Relaxed point defects in TaPd5Au2 (I4/mmm)

Each is one defect in a periodic cell, named by the atoms that it adds and removes. Nearby atoms may have rearranged, and its site needn't be the most stable one. Unless it was free, the lattice is the bulk crystal's, which may come from another functional.

One interstitial Cl atom (Au18ClPd45Ta9), relaxed in r2SCAN with the lattice free:
73
Lattice="-6.0395 -6.0395 7.9542 6.0395 -6.0395 7.9542 -24.1579 0 15.9083" pbc="T T T"
Au -2.022 -2.003 3.924
Pd -2.066 -4.014 6.147
Pd 2.045 -4.014 6.147
Pd -4.027 -1.997 6.131
Ta -6.05 -5.956 7.961
Ta -2.023 -6.026 7.988
Ta 2.001 -6.026 7.988
Pd -8.048 -4.014 7.968
Pd -4.053 -4.014 7.968
Ta -6.05 -2.071 7.961
Ta -10.078 -2.002 7.988
Pd -8.139 -5.976 9.824
Pd -3.962 -5.976 9.824
Pd -0.011 -5.993 9.826
Pd -10.11 -4.014 9.826
Pd -6.05 -4.014 9.834
Pd -12.09 -2.034 9.826
Au -4.039 -8.042 11.878
Au -0.011 -8.045 11.857
Au -12.09 -4.014 11.922
Au -8.059 -4.014 11.857
Au -10.061 -6.042 11.999
Au -2.039 -6.042 11.999
Au -14.118 -1.985 11.999
Au -6.05 -5.99 12.077
Pd -0.011 -10.053 14.043
Pd -12.09 -6.136 13.977
Pd -14.212 -4.014 13.977
Pd -9.967 -4.014 13.977
Pd -6.05 -7.998 14.101
Pd -2.034 -8.037 14.085
Pd -8.067 -6.037 14.085
Pd -4.034 -6.037 14.085
Pd -16.112 -1.991 14.085
Ta -12.09 -4.014 15.333
Pd -6.05 -10.053 15.899
Ta -8.062 -8.041 15.942
Pd -18.129 -6.012 15.922
Pd -14.073 -5.997 15.943
Pd -10.107 -5.997 15.943
Ta -20.072 -4.014 15.915
Ta -16.187 -4.014 15.915
Pd -8.03 -10.053 17.78
Pd -14.178 -8.091 17.779
Pd -10.001 -8.091 17.779
Pd -20.091 -6.102 17.779
Pd -16.167 -6.102 17.779
Pd -18.129 -4.014 17.788
Pd -12.09 -6.388 17.885
Pd -21.794 -4.014 17.885
Pd -24.169 -1.639 17.885
Au -10.081 -10.053 19.811
Au -22.157 -6.025 19.832
Au -18.129 -6.022 19.811
Au -14.101 -6.025 19.832
Au -12.09 -8.078 20.031
Au -16.101 -8.025 19.953
Au -20.105 -4.014 20.031
Au -24.169 -4.014 20.28
Pd -18.129 -7.931 21.932
Pd -12.09 -10.053 21.997
Pd -14.106 -8.03 22.039
Pd -20.152 -6.031 22.039
Pd -16.106 -6.031 22.039
Pd -24.169 -6.07 22.055
Pd -24.169 -8.056 23.876
Pd -20.112 -8.07 23.897
Pd -16.146 -8.07 23.897
Cl -18.129 -10.053 25.566
Pd -26.131 -7.965 25.733
Pd -22.206 -7.965 25.733
Pd -20.504 -10.053 25.839
Au -22.193 -10.053 27.985
